Relaxed structures: amorphous SiO2/HfO2 with an oxide layer of 75% Ca and 25% Ge

Each slab has the added oxide between SiO2 below and HfO2 above. Learned potentials melted, quenched and relaxed it. DFT then relaxed only its middle, for up to 12 steps.

A slab (Ca6Ge2Hf24O106Si24), relaxed in r2SCAN:
162
Lattice="10.5 0 0 0 10.5 0 0 0 29" pbc="T T F"
O 4.412 6.795 5.443
O 7.144 5.593 5.545
O 6.762 8.245 5.583
O 9.366 8.758 5.592
O 7.743 0.365 5.777
O 1.712 7.989 5.774
O 9.973 4.476 6.026
O 1.966 5.513 5.979
Si 6.051 6.814 5.958
Si 2.872 6.86 6.164
Si 7.913 9.271 6.172
O 7.751 3.126 6.322
Si 8.308 4.665 6.348
Si 0.274 8.526 6.411
O 5.55 1.588 6.453
Si 7.18 1.645 6.652
Si 0.908 4.649 6.885
O 0.64 10.018 6.902
O 3.124 0.401 7.004
O 1.903 3.441 7.408
Si 4.538 0.977 7.571
O 5.881 6.712 7.57
O 10.245 7.582 7.611
O 8.402 5.485 7.745
O 3.268 7.054 7.742
O 7.734 9.245 7.821
Si 1.796 0.036 7.874
O 4.245 4.676 7.946
O 7.498 1.3 8.23
O 0.429 5.288 8.318
Si 4.544 6.226 8.328
Si 3.195 3.532 8.42
Si 9.655 6.299 8.396
O 5.365 10.351 8.421
O 4.045 2.17 8.529
O 1.057 1.199 8.768
Si 6.973 10.341 8.779
O 2.264 9.379 8.919
O 2.363 3.558 9.844
O 4.608 6.495 9.896
O 9.136 6.746 9.856
Si 1.389 2.151 10.048
Si 1.504 8.847 10.32
O 7.12 9.87 10.288
O 1.498 7.268 10.366
O 10.429 2.663 10.493
Ca 5.181 8.557 10.702
O 0.176 9.656 10.676
Ca 2.734 5.727 11.043
O 2.303 1.432 11.161
Si 8.878 6.294 11.377
O 2.65 9.362 11.476
O 9.296 4.769 11.563
O 7.24 6.494 11.629
Si 9.597 3.211 11.761
O 8.173 2.457 11.909
Ca 8.928 9.64 11.877
Si 2.433 0.264 12.285
O 9.786 7.197 12.394
O 5.962 1.395 12.507
O 6.184 4.204 12.492
O 4.53 6.328 12.648
Si 6.129 5.83 12.671
O 5.971 9.101 12.78
Si 6.859 2.718 12.855
O 0.018 2.999 13.038
O 3.785 0.265 13.184
O 2.054 6.441 13.204
Si 5.389 0.058 13.262
O 1.257 0.627 13.352
Si 0.544 7.167 13.575
O 0.83 8.632 14.006
Si 0.605 1.953 14.129
Si 3.494 6.432 14.077
O 6.584 6.411 14.106
O 7.159 2.768 14.414
O 8.48 9.422 14.389
O 10.484 6.111 14.653
Hf 6.864 8.347 14.804
O 5.845 10.435 14.8
O 9.842 1.328 14.928
O 1.758 2.7 14.893
O 3.81 5.159 14.972
O 3.734 7.748 15.019
O 4.627 2.767 15.577
Ca 6.038 4.651 15.596
Ca 1.888 9.712 15.612
Ge 9.207 10.397 15.748
Hf 6.179 1.657 15.939
O 8.178 7.003 16.099
Ge 9.722 6.065 16.202
Hf 2.877 3.429 16.401
O 9.271 4.387 16.37
O 6.04 8.434 16.569
O 7.761 0.32 16.673
O 10.433 9.696 16.683
O 1.821 4.996 17.004
O 6.884 3.094 17.151
Hf 4.184 7.595 17.158
O 2.074 1.895 17.403
O 5.711 5.963 17.427
O 5.263 0.866 17.518
O 2.616 8.799 17.537
O 10.429 6.74 17.659
Hf 8.562 3.543 18.005
Hf 7.493 6.837 18.175
Hf 6.51 9.872 18.229
O 4.054 3.614 18.329
O 9.807 2.088 18.386
O 8.07 8.677 18.595
O 3.416 6.364 18.651
O 4.822 8.807 18.68
O 8.465 5.298 18.828
Hf 1.426 5.753 18.768
Ca 10.266 8.903 18.895
Hf 1.113 1.947 19.067
Hf 4.985 1.989 19.249
Hf 5.024 5.265 19.301
Hf 2.997 9.31 19.538
O 3.533 0.689 19.608
O 1.165 0.012 19.698
O 1.253 3.913 19.666
O 6.269 6.868 19.737
O 6.46 0.561 19.765
O 6.196 3.681 19.785
O 1.432 7.569 19.761
O 10.234 2.05 21.396
O 4.98 2.051 21.421
O 10.233 5.548 21.396
O 4.979 5.55 21.419
O 4.979 9.05 21.42
O 10.233 9.049 21.396
O 2.262 2.043 21.606
O 7.507 2.052 21.604
O 2.261 5.545 21.603
O 7.506 5.55 21.605
O 2.262 9.045 21.606
O 7.505 9.051 21.607
Hf 1.148 0.294 21.884
Hf 6.392 0.301 21.901
Hf 1.148 3.794 21.881
Hf 6.392 3.8 21.902
Hf 1.147 7.295 21.882
Hf 6.392 7.299 21.902
Hf 3.728 2.044 23.003
Hf 8.984 2.049 22.984
Hf 3.726 5.544 23.001
Hf 8.984 5.548 22.984
Hf 3.728 9.044 23.003
Hf 8.983 9.049 22.984
O 2.579 0.294 23.424
O 5.023 0.298 23.376
O 7.836 0.302 23.419
O 10.275 0.299 23.352
O 2.58 3.794 23.419
O 5.023 3.798 23.378
O 7.838 3.801 23.42
O 10.278 3.796 23.352
O 2.579 7.294 23.42
O 5.023 7.296 23.377
O 7.838 7.299 23.418
O 10.277 7.299 23.351

A slab (Ca6Ge2Hf24O106Si24), relaxed in r2SCAN:
162
Lattice="10.5 0 0 0 10.5 0 0 0 29" pbc="T T F"
O 4.008 6.889 5.384
O 0.987 2.714 5.522
O 1.86 5.415 5.51
O 1.375 8.033 5.568
O 0.278 0.039 5.714
O 5.607 4.732 5.754
O 6.736 7.254 5.769
O 9.162 8.438 5.922
Si 2.464 6.873 5.98
O 5.872 1.86 6.105
Si 0.933 4.253 6.143
Si 5.41 6.345 6.078
O 9.908 4.815 6.249
Si 0.179 8.973 6.221
Si 1.073 1.298 6.373
O 6.916 9.828 6.367
O 2.594 0.757 6.595
Si 6.163 3.413 6.571
O 7.766 3.491 6.59
Si 7.649 8.38 6.559
Si 6.219 0.589 7.102
Si 8.824 4.387 7.389
O 2.664 7.051 7.6
O 1.383 4.031 7.673
O 5.21 6.527 7.676
O 4.829 0.07 7.798
O 0.377 8.959 7.819
O 0.527 1.597 7.903
Si 3.307 0.58 8.05
O 5.564 3.476 8.072
O 8.032 5.595 8.069
O 7.292 1.156 8.214
O 7.77 8.082 8.17
Si 3.836 6.4 8.527
O 9.531 3.603 8.63
O 3.392 2.081 8.672
Si 0.557 3.048 8.652
O 3.46 4.846 8.65
Si 4.21 3.451 8.936
O 2.446 10.055 9.012
Si 7.978 6.817 9.133
Si 1.09 9.215 9.259
Si 7.145 0.779 9.789
O 4.139 7.081 9.946
O 1.325 7.765 9.945
O 1.322 3.071 10.075
O 9.258 7.122 10.061
O 8.377 10.278 10.129
O 6.774 6.599 10.187
O 5.808 10.452 10.189
O 4.497 3.378 10.549
O 0.415 10.053 10.539
O 7.187 2.149 10.627
O 0.354 5.343 10.78
Si 0.201 6.947 10.828
Si 5.393 6.886 10.961
Si 9.545 0.199 11.153
O 9.66 1.813 11.158
Si 1.307 4.175 11.332
O 2.721 4.988 11.462
Si 8.346 2.732 11.631
Si 5.348 9.881 11.649
O 8.477 4.273 11.676
O 5.521 8.255 11.785
Ca 2.907 1.661 11.88
Si 4.156 4.335 11.881
O 3.803 10.186 11.865
O 5.165 5.624 11.958
O 0.171 7.487 12.316
O 1.161 3.243 12.604
Ca 8.493 6.157 12.741
O 9.106 10.246 12.669
O 6.439 10.479 12.699
Ca 2.022 8.944 12.868
O 7.992 2.067 13.121
O 3.986 3.331 13.099
Si 7.801 0.447 13.445
O 7.036 7.606 13.968
O 2.375 0.543 14.199
O 3.615 8.327 14.273
Ge 5.391 8.073 14.51
Ca 2.025 2.85 14.588
O 8.037 5.02 14.631
O 7.807 0.442 15.046
O 5.444 9.743 15.087
Ca 8.488 2.903 15.276
O 0.216 3.403 15.701
Hf 7.717 6.529 15.742
Hf 3.428 10.15 15.655
O 5.483 6.88 15.765
O 9.584 7.266 15.883
O 4.505 1.147 16.432
Hf 6.377 0.258 16.624
O 6.989 2.192 17.011
O 7.068 8.629 17.148
O 1.93 9.982 17.08
O 6.755 5.63 17.37
O 4.3 8.97 17.414
O 9.5 1.844 17.498
O 9.22 5.27 17.461
Ca 5.298 3.643 17.573
Hf 0.087 3.671 17.605
Hf 10.443 7.028 17.642
O 4.142 5.617 17.662
Hf 5.425 7.268 17.815
O 9.824 9.065 17.819
O 1.264 5.27 17.876
Hf 0.269 0.332 18.063
O 1.598 2.285 18.099
O 6.944 0.197 18.65
O 1.716 7.575 18.605
Hf 7.957 2.006 18.925
Hf 8.07 8.955 18.935
Hf 2.917 9.195 18.891
Hf 7.896 5.382 19.048
Hf 2.812 5.748 19.011
O 6.808 3.677 19.238
Ge 2.799 1.841 19.338
O 6.828 7.266 19.325
O 4.038 0.532 19.413
O 3.619 3.536 19.375
O 9.359 7.105 19.388
O 9.399 3.674 19.46
O 4.066 7.392 19.517
O 1.578 0.24 19.552
O 9.299 0.317 19.553
O 2.874 2.003 21.148
O 8.124 2.007 21.137
O 2.873 5.503 21.148
O 8.127 5.508 21.134
O 2.87 9.01 21.149
O 8.124 9.017 21.134
O 0.155 2.008 21.34
O 5.402 2.005 21.342
O 0.156 5.505 21.336
O 5.402 5.508 21.334
O 0.153 9.009 21.341
O 5.399 9.008 21.335
Hf 4.285 0.256 21.631
Hf 9.539 0.259 21.622
Hf 4.288 3.755 21.628
Hf 9.541 3.755 21.619
Hf 4.287 7.257 21.629
Hf 9.543 7.257 21.617
Hf 1.625 2.004 22.734
Hf 6.879 2.005 22.724
Hf 1.624 5.502 22.732
Hf 6.878 5.508 22.719
Hf 1.623 9.006 22.735
Hf 6.877 9.008 22.72
O 2.921 0.255 23.11
O 8.173 0.259 23.097
O 2.922 3.752 23.104
O 5.732 3.76 23.15
O 8.172 3.758 23.09
O 0.48 7.254 23.15
O 2.922 7.255 23.104
O 5.733 7.258 23.148
O 8.175 7.26 23.087
O 0.478 0.257 23.155
O 5.731 0.254 23.153
O 0.477 3.757 23.155

A slab (Ca6Ge2Hf24O106Si24), relaxed in r2SCAN:
162
Lattice="10.5 0 0 0 10.5 0 0 0 29" pbc="T T F"
O 7.545 0.778 5.331
O 10.329 0.141 5.447
O 1.851 8.677 5.559
O 4.796 1.503 5.675
O 2.276 0.732 5.825
O 6.737 3.185 5.843
O 2.401 5.958 5.777
Si 8.825 0.057 6.059
Si 6.364 1.635 6.088
O 4.416 7.71 6.06
O 8.548 8.969 6.054
Si 2.773 7.508 6.212
Si 1.202 10.078 6.152
O 2.776 3.269 6.335
O 6.147 5.694 6.255
Si 3.366 1.736 6.441
Si 2.027 4.667 6.744
O 0.393 4.509 6.791
Si 6.69 4.343 6.955
O 9.346 6.672 6.995
Si 5.548 6.995 7.016
Si 8.456 7.984 7.32
O 8.212 4.478 7.498
O 6.854 7.806 7.528
O 8.913 0.657 7.591
Si 9.656 5.201 7.606
O 6.475 1.238 7.67
O 0.888 9.844 7.742
O 2.497 7.604 7.811
O 3.584 1.217 7.957
O 5.593 3.934 8.097
O 2.55 5.073 8.232
O 4.798 6.534 8.376
O 9.142 8.653 8.624
Si 7.773 1.135 8.653
Si 3.217 6.475 8.722
Si 0.05 9.358 9.045
O 7.656 2.625 9.239
O 10.115 5.268 9.154
Si 3.853 1.103 9.531
Si 6.137 3.235 9.526
O 7.865 0.134 9.869
O 4.49 10.149 9.905
O 5.01 2.164 9.965
O 2.833 6.717 10.233
O 2.505 1.277 10.431
O 0.672 9.204 10.443
Si 9.937 5.479 10.792
O 3.268 4.168 10.873
O 6.486 3.927 10.961
O 9.117 6.861 11.167
O 9.132 4.184 11.321
Si 2.545 5.48 11.297
Si 7.723 0.301 11.503
O 0.913 5.511 11.457
Si 4.832 9.836 11.475
O 4.84 8.243 11.717
O 6.215 0.027 11.921
O 8.074 1.829 11.902
O 8.58 9.521 11.94
Si 7.808 3.493 11.968
Si 2.44 1.119 12.085
Si 1.037 9.087 12.146
O 2.404 8.36 12.277
O 3.779 0.192 12.376
Si 8.889 7.953 12.419
O 1.128 0.166 12.502
Ca 4.481 3.432 12.547
O 3.373 6.028 12.658
Si 3.76 7.633 12.808
O 10.408 8.271 12.886
O 2.431 2.361 13.018
O 7.4 4.034 13.379
O 7.975 7.548 13.619
O 4.241 7.905 14.268
O 4.419 3.54 14.758
Ca 0.829 0.981 14.945
Ca 7.905 5.641 14.953
O 1.479 9.079 15.042
Ca 4.181 5.732 15.282
Ca 8.344 9.136 15.741
O 2.844 1.173 15.847
Ge 4.335 2.154 15.758
O 9.729 7.022 15.794
Ge 0.902 7.621 15.819
O 9.469 0.573 15.899
O 5.662 1.018 15.859
O 6.142 6.413 15.915
Ca 3.735 9.376 15.855
O 2.23 6.493 15.955
O 4.285 2.557 17.527
O 0.752 2.453 17.584
O 0.803 7.836 17.629
O 4.222 7.792 17.595
O 7.832 7.755 17.642
O 7.77 2.389 17.655
O 7.898 5.205 17.664
O 4.215 5.257 17.671
O 7.649 10.335 17.686
O 0.909 10.455 17.73
Hf 9.514 1.217 17.812
O 0.741 5.303 17.882
Hf 6.066 6.535 17.879
O 4.213 10.486 17.861
Hf 6.093 1.205 17.986
Hf 2.452 1.263 18.052
Hf 2.54 6.487 18.096
Hf 9.513 6.504 18.074
Hf 0.738 3.816 19.232
Hf 7.793 3.811 19.193
Hf 4.304 3.913 19.228
Hf 4.274 9.073 19.286
Hf 7.769 9.079 19.268
Hf 0.781 9.171 19.271
O 2.556 2.75 19.422
O 5.982 2.707 19.404
O 9.527 2.726 19.409
O 6.025 7.974 19.413
O 2.498 7.974 19.498
O 9.563 7.957 19.488
O 6.028 5.234 19.605
O 9.514 10.495 19.589
O 2.488 0.018 19.742
O 2.582 5.24 19.721
O 9.472 5.239 19.723
O 6.056 10.492 19.702
O 0.774 4.097 21.375
O 4.275 4.097 21.372
O 7.777 4.099 21.37
O 0.767 9.348 21.367
O 4.276 9.347 21.367
O 7.786 9.349 21.367
O 0.774 1.375 21.562
O 4.275 1.372 21.563
O 7.777 1.375 21.559
O 0.772 6.623 21.564
O 4.273 6.622 21.564
O 7.774 6.624 21.559
Hf 6.027 0.26 21.849
Hf 2.522 0.261 21.851
Hf 9.525 0.256 21.853
Hf 2.521 5.507 21.857
Hf 6.025 5.508 21.854
Hf 9.522 5.506 21.855
Hf 0.774 2.841 22.957
Hf 4.275 2.844 22.954
Hf 7.777 2.842 22.953
Hf 0.771 8.095 22.952
Hf 4.274 8.094 22.951
Hf 7.776 8.094 22.95
O 2.525 4.137 23.33
O 6.026 4.136 23.325
O 9.52 4.134 23.329
O 2.521 9.387 23.319
O 6.027 9.387 23.319
O 9.525 9.386 23.33
O 2.524 1.695 23.378
O 6.026 1.695 23.377
O 9.524 1.691 23.38
O 2.523 6.948 23.379
O 6.025 6.947 23.378
O 9.521 6.943 23.38

A slab (Ca6Ge2Hf24O106Si24), relaxed in r2SCAN:
162
Lattice="10.5 0 0 0 10.5 0 0 0 28" pbc="T T F"
O 3.939 5.173 5.109
O 6.318 6.711 5.086
O 1.421 1.264 5.34
O 8.316 8.392 5.265
O 9.181 1.003 5.406
O 1.202 4.577 5.404
O 3.978 0.631 5.541
O 0.269 9.429 5.541
O 8.992 4.563 5.602
O 10.44 6.802 5.612
O 5.67 9.144 5.573
O 6.534 1.057 5.765
Si 5.37 5.598 5.778
Si 6.825 8.054 5.847
Si 0.126 0.5 5.923
O 6.305 4.277 5.934
Si 2.709 4.539 5.997
Si 9.786 8.22 5.971
Si 10.389 5.257 6.085
Si 5.329 0.082 6.215
Si 2.78 1.459 6.209
O 3.137 3.019 6.294
Si 7.97 1.132 6.487
Si 7.769 4.099 6.592
O 8.038 2.604 7.123
O 4.993 6.322 7.178
O 2.613 5.385 7.381
O 0.086 0.824 7.536
O 7.034 8.044 7.476
O 9.595 8.329 7.586
O 8.042 10.459 7.599
O 2.591 0.856 7.71
O 10.423 5.112 7.72
O 5.168 0.045 7.838
O 7.86 4.992 7.942
Si 3.793 6.082 8.221
Si 8.206 8.943 8.165
Si 1.27 0.757 8.637
Si 9.235 4.966 8.812
O 3.197 7.546 8.796
O 1.508 9.709 9.141
Si 5.053 0.365 9.374
O 4.081 5.194 9.522
O 4.817 1.944 9.69
O 9.661 3.688 9.697
Si 2.723 8.803 9.701
O 0.99 1.786 9.808
O 8.334 8.886 9.762
O 9.014 6.149 9.9
O 4.008 9.789 10.013
O 6.467 0.091 10.091
O 8.862 1.33 10.186
Si 10.1 2.355 10.502
Si 7.559 0.862 10.995
Si 3.73 4.941 11.104
O 6.593 6.345 11.168
O 2.287 8.444 11.248
Si 5.168 2.283 11.272
Si 8.194 6.185 11.329
Si 8.845 9.01 11.294
O 10.371 9.504 11.342
O 2.284 4.391 11.473
O 4.83 3.808 11.578
O 6.788 2.146 11.651
O 4.124 6.273 11.945
O 10.431 2.496 12.049
O 8.662 7.604 12.041
O 4.358 1.198 12.092
O 8.033 10.225 12.059
O 8.649 4.966 12.235
Si 1.14 9.113 12.265
Si 5.621 6.641 12.486
Ca 0.358 4.808 12.588
Ca 4.063 9.603 12.553
Ca 2.518 2.348 12.746
O 5.652 8.177 12.976
O 1.777 10.406 12.973
O 0.724 7.919 13.252
Ca 7.281 3.848 13.665
O 6.166 5.775 13.728
Ca 10.222 1.104 14.11
O 4.181 2.796 14.308
O 1.137 3.309 14.262
O 1.266 6.104 14.719
O 8.752 2.63 14.845
Ca 7.058 7.559 14.804
Ge 10.474 7.598 14.855
O 9.598 9.236 14.948
O 9.16 6.415 15.012
Ge 1.274 4.537 15.436
Hf 4.1 2.732 16.136
O 10.414 0.986 16.543
O 2.683 4.382 16.527
O 5.554 7.396 16.626
O 7.96 0.771 16.709
O 2.642 1.338 16.74
O 0.2 7.773 16.722
O 5.24 1.112 16.836
Hf 8.977 2.619 16.783
O 0.09 4.334 16.751
O 5.207 4.354 16.825
O 7.98 4.48 16.778
O 2.884 7.778 16.868
O 8.081 7.887 16.875
Hf 9.158 9.648 16.993
Hf 9.132 6.112 17.175
Hf 4.002 6.178 17.15
Hf 1.005 1.004 18.219
Hf 3.808 0.795 18.334
Hf 6.69 0.861 18.31
Hf 6.555 4.384 18.326
Hf 1.55 7.937 18.28
Hf 6.545 7.873 18.315
O 7.633 2.646 18.422
Hf 1.411 4.269 18.482
O 2.481 6.006 18.598
O 7.648 6.137 18.614
O 7.679 9.6 18.555
O 10.377 9.68 18.642
O 2.358 9.892 18.566
O 10.324 2.662 18.715
O 2.388 2.526 18.815
O 10.424 6.065 18.767
O 5.13 6.151 18.833
O 5.129 9.769 18.806
O 5.086 2.436 18.897
O 1.056 0.866 20.463
O 6.307 0.867 20.465
O 1.057 4.375 20.461
O 6.307 4.372 20.465
O 1.059 7.873 20.462
O 6.308 7.872 20.464
O 3.78 0.876 20.658
O 9.029 0.877 20.658
O 3.78 4.375 20.659
O 9.028 4.376 20.657
O 3.78 7.875 20.658
O 9.031 7.874 20.658
Hf 10.143 2.627 20.948
Hf 4.895 6.127 20.948
Hf 10.145 6.125 20.946
Hf 4.895 9.625 20.948
Hf 10.145 9.626 20.946
Hf 4.894 2.626 20.951
Hf 2.309 0.872 22.047
Hf 7.56 0.873 22.049
Hf 2.308 4.374 22.047
Hf 7.56 4.374 22.049
Hf 2.309 7.874 22.047
Hf 7.561 7.873 22.048
O 1.017 2.626 22.417
O 6.266 2.624 22.422
O 1.016 6.127 22.419
O 6.266 6.128 22.421
O 1.016 9.625 22.419
O 6.267 9.626 22.42
O 3.457 2.624 22.475
O 8.708 2.626 22.474
O 3.457 6.124 22.472
O 8.708 6.123 22.473
O 3.457 9.624 22.471
O 8.708 9.624 22.471

A slab (Ca6Ge2Hf24O106Si24), relaxed in r2SCAN:
162
Lattice="10.5 0 0 0 10.5 0 0 0 29" pbc="T T F"
O 1.486 5.811 5.27
O 2.027 2.975 5.526
O 1.448 0.438 5.564
O 0.643 8.482 5.626
O 9.312 0.175 5.945
O 3.98 1.221 5.941
O 10.128 4.132 6.023
Si 1.259 4.335 5.983
O 6.756 0.891 6.107
Si 1.515 7.2 6.179
O 5.111 9.277 6.188
Si 0.287 9.986 6.186
Si 2.407 1.551 6.26
O 3.102 7.544 6.393
Si 5.26 0.381 6.512
Si 8.188 0.898 6.919
Si 4.492 8.036 7.071
O 8.543 2.497 7.245
O 7.865 5.227 7.199
Si 9.067 4.085 7.278
O 5.612 6.841 7.266
O 1.867 4.511 7.486
O 0.76 6.857 7.585
O 0.387 9.993 7.809
O 2.063 1.444 7.89
O 5.217 0.581 8.113
Si 6.961 6.324 8.065
O 8.077 10.421 8.264
Si 0.943 5.465 8.406
O 10.018 4.666 8.529
O 7.754 7.709 8.498
O 4.125 8.691 8.528
Si 0.948 0.635 8.81
Si 7.761 9.155 9.178
Si 4.861 9.972 9.221
O 10.383 1.761 9.31
O 6.661 5.552 9.466
O 6.275 9.327 9.815
O 8.113 3.252 9.901
O 1.481 5.679 9.899
O 1.593 10.415 10.068
O 8.765 8.977 10.436
Si 9.411 2.382 10.517
Si 7.124 4.37 10.533
O 4.181 10.478 10.57
O 1.53 7.976 10.991
O 8.72 0.994 11.055
O 5.751 3.753 11.121
Si 1.028 6.453 11.251
Si 1.465 9.517 11.373
O 9.948 6.411 11.523
Si 9.04 10.049 11.629
O 10.063 3.141 11.722
O 7.794 5.148 11.782
Ca 6.528 7.624 11.814
O 0.074 9.84 12.169
Si 4.207 10.231 12.203
O 3.43 3.913 12.417
Si 4.997 4.359 12.454
O 2.578 9.914 12.488
O 5.167 5.943 12.587
O 1.706 5.962 12.603
Si 8.891 5.958 12.69
O 4.972 8.925 12.688
O 7.974 9.777 12.791
O 4.737 1.102 12.852
O 8.133 7.234 13.294
Ge 2.323 4.644 13.548
O 7.258 1.606 13.637
O 5.567 3.526 13.761
Ca 9.511 2.997 13.88
Si 5.657 1.892 13.953
Si 7.99 0.222 14.124
O 1.282 3.351 14.103
O 9.362 5.266 14.068
Ca 4.478 7.281 14.265
O 9.477 0.724 14.577
Hf 1.201 9.541 14.644
O 1.984 0.88 14.668
O 9.894 8.642 14.716
O 2.951 5.495 14.919
O 2.456 8.119 15.076
Si 1.657 2.288 15.346
O 5.347 1.512 15.438
O 6.559 7.015 15.445
Hf 8.882 7.151 15.396
O 7.445 9.993 15.427
O 0.327 2.301 16.317
O 2.738 2.976 16.315
O 0.141 6.516 16.285
Hf 2.11 6.569 16.533
O 0.757 9.84 16.535
Ca 4.929 3.393 16.638
Hf 9.233 10.365 16.596
Ge 5.881 6.724 17.036
O 4.26 5.921 17.123
Ca 5.955 0.044 17.219
O 8.62 8.475 17.242
O 8.052 1.21 17.532
O 7.076 5.519 17.576
O 2.692 8.141 17.838
O 5.605 8.245 17.831
O 4.798 1.713 18.015
Hf 1.407 2.905 18.04
O 1.868 5.005 18.078
O 2.062 1.039 18.322
Hf 1.307 9.515 18.496
O 9.963 10.427 18.658
O 5.186 4.008 18.921
O 10.237 2.962 19.061
O 0.152 7.937 19.189
Hf 8.784 8.521 19.332
Hf 8.767 1.583 19.369
Hf 3.592 5.068 19.39
Hf 4.18 8.252 19.441
Hf 3.771 1.155 19.472
Hf 6.75 5.029 19.476
O 4.988 10.053 19.461
Ca 0.117 5.657 19.697
O 5.21 6.444 19.757
O 2.699 3.184 19.857
O 8.064 6.684 19.916
O 7.668 3.231 19.964
O 2.572 9.856 20.021
O 7.87 10.221 19.999
O 2.598 6.709 20.054
O 3.903 1.426 21.619
O 9.15 1.436 21.607
O 3.907 4.929 21.616
O 9.152 4.933 21.61
O 3.907 8.421 21.622
O 9.154 8.43 21.611
O 1.376 1.421 21.803
O 6.623 1.436 21.81
O 1.377 4.921 21.804
O 6.625 4.938 21.815
O 1.381 8.42 21.809
O 6.625 8.433 21.814
Hf 2.493 3.173 22.096
Hf 7.738 3.186 22.095
Hf 2.495 6.669 22.099
Hf 7.74 6.685 22.099
Hf 2.493 10.172 22.101
Hf 7.738 10.185 22.094
Hf 5.154 1.431 23.204
Hf 10.403 1.424 23.191
Hf 5.154 4.931 23.206
Hf 10.404 4.921 23.194
Hf 5.156 8.429 23.208
Hf 10.405 8.422 23.195
O 1.052 3.17 23.617
O 3.86 3.181 23.573
O 6.303 3.182 23.626
O 9.111 3.181 23.567
O 1.049 6.669 23.618
O 3.857 6.673 23.581
O 6.302 6.685 23.632
O 9.108 6.679 23.573
O 1.048 10.171 23.618
O 3.857 10.178 23.58
O 6.3 10.182 23.623
O 9.107 10.185 23.565

A slab (Ca6Ge2Hf24O106Si24), relaxed in r2SCAN:
162
Lattice="10.5 0 0 0 10.5 0 0 0 29" pbc="T T F"
O 3.78 10.468 5.373
O 1.109 0.936 5.452
O 6.567 9.819 5.632
O 9.047 0.356 5.662
O 8.426 7.992 5.79
Si 2.573 0.771 6.133
Si 8.095 9.594 6.164
Si 10.237 1.318 6.287
O 10.096 2.97 6.297
O 6.473 6.124 6.289
Si 5.128 10.182 6.297
O 3.135 2.263 6.471
O 8.878 5.301 6.536
Si 7.968 6.648 6.646
O 5.051 3.951 6.816
O 5.435 1.147 6.979
O 4.681 8.892 7.182
Si 4.541 2.48 7.267
Si 9.962 4.317 7.259
Si 5.628 5.337 7.439
O 0.673 5.413 7.539
O 2.347 10.496 7.568
O 10.433 0.871 7.841
O 8.275 9.634 7.777
O 4.578 6.407 8.047
O 2.32 7.533 7.957
O 7.896 7.128 8.215
Si 3.906 7.888 8.196
Si 0.96 6.769 8.432
O 10.276 7.886 8.42
O 6.603 4.826 8.638
Si 1.273 0.52 8.672
O 9.624 3.639 8.706
Si 8.754 8.41 8.729
O 4.354 2.448 8.874
O 1.869 1.832 9.396
O 7.797 1.305 9.502
O 2.573 4.271 9.537
Si 8.743 2.627 9.701
O 4.14 8.394 9.696
Si 3.106 2.766 9.789
O 1.016 10.006 9.886
O 1.195 6.289 10.047
O 8.389 9.166 10.142
Si 6.798 4.905 10.232
Si 7.51 0.028 10.601
O 9.95 2.034 10.56
O 7.813 3.646 10.628
O 5.937 10.102 10.588
O 5.334 4.642 10.784
Si 1.933 5.046 10.81
O 7.453 6.196 10.937
Si 4.575 9.278 11.012
O 3.341 10.397 11.112
O 3.563 2.707 11.331
Si 1.769 10.249 11.317
O 0.932 3.974 11.617
Si 0.297 2.475 11.833
Si 4.396 3.988 11.94
O 3.175 5.195 11.921
O 9.553 7.412 11.885
O 7.926 0.584 12.073
O 1.173 1.093 12.084
O 1.279 8.973 12.186
Si 8.086 6.819 12.317
O 4.541 8.452 12.352
Si 0.312 7.793 12.816
Ca 7.442 2.886 12.91
O 9.826 2.603 13.107
O 5.334 3.518 13.104
O 7.248 7.849 13.144
O 1.153 6.5 13.172
O 8.409 5.494 13.336
Ca 9.756 0.241 13.417
Ca 3.353 7.012 13.543
Ca 0.176 4.605 14.021
O 10.293 8.59 14.157
O 1.469 0.315 15.011
O 3.698 5.171 14.974
Ca 6.691 8.739 15.001
O 6.309 5.148 15.136
Ge 7.966 5.661 15.108
O 1.251 3.181 15.236
O 8.901 4.297 15.641
O 4.976 7.438 15.582
O 9.579 0.702 15.709
Si 4.957 5.809 15.693
O 8.338 7.26 15.687
O 2.347 7.688 15.684
Hf 0.966 9.061 15.745
Ge 0.663 1.703 15.896
Ca 3.12 3.661 16.597
O 1.97 1.691 17.231
O 4.63 5.71 17.329
Hf 3.626 7.779 17.35
O 7.622 9.328 17.311
O 7.565 2.281 17.417
O 10.232 8.98 17.355
O 4.822 9.455 17.418
O 4.678 2.121 17.475
O 10.124 2.373 17.465
O 7.469 5.722 17.532
O 2.281 9.47 17.455
O 10.052 5.798 17.58
Hf 8.686 0.604 17.688
Hf 8.72 4.027 17.76
Hf 8.691 7.442 17.774
Hf 3.538 0.545 17.983
O 1.944 4.062 18.611
O 2.05 7.297 18.663
Hf 0.968 2.314 19.018
Hf 6.077 2.338 18.962
Hf 0.872 5.704 19.04
Hf 5.996 5.678 19.006
Hf 0.928 9.232 19.042
Hf 6.204 9.282 18.99
O 7.265 0.534 19.191
O 7.292 3.999 19.239
O 7.278 7.554 19.211
O 10.029 0.419 19.275
O 4.736 7.554 19.293
O 2.088 0.542 19.457
O 4.796 0.49 19.539
O 4.826 4.03 19.512
O 10.013 3.956 19.478
O 10.055 7.581 19.49
O 0.667 2.26 21.116
O 5.92 2.261 21.121
O 0.671 5.756 21.114
O 5.92 5.762 21.122
O 0.67 9.257 21.116
O 5.923 9.257 21.12
O 3.395 2.263 21.318
O 8.641 2.261 21.309
O 3.393 5.764 21.316
O 8.643 5.764 21.309
O 3.393 9.265 21.317
O 8.645 9.261 21.31
Hf 4.509 0.513 21.609
Hf 9.758 0.513 21.597
Hf 4.509 4.015 21.606
Hf 9.757 4.012 21.595
Hf 4.507 7.515 21.608
Hf 9.759 7.512 21.596
Hf 1.922 2.262 22.702
Hf 7.175 2.26 22.703
Hf 1.921 5.76 22.702
Hf 7.176 5.762 22.703
Hf 1.92 9.261 22.703
Hf 7.177 9.259 22.703
O 0.629 0.512 23.071
O 3.068 0.513 23.133
O 5.883 0.511 23.078
O 8.324 0.511 23.125
O 0.628 4.013 23.07
O 3.069 4.012 23.13
O 5.881 4.015 23.078
O 8.322 4.012 23.122
O 0.627 7.512 23.071
O 3.067 7.512 23.131
O 5.881 7.517 23.078
O 8.324 7.51 23.126
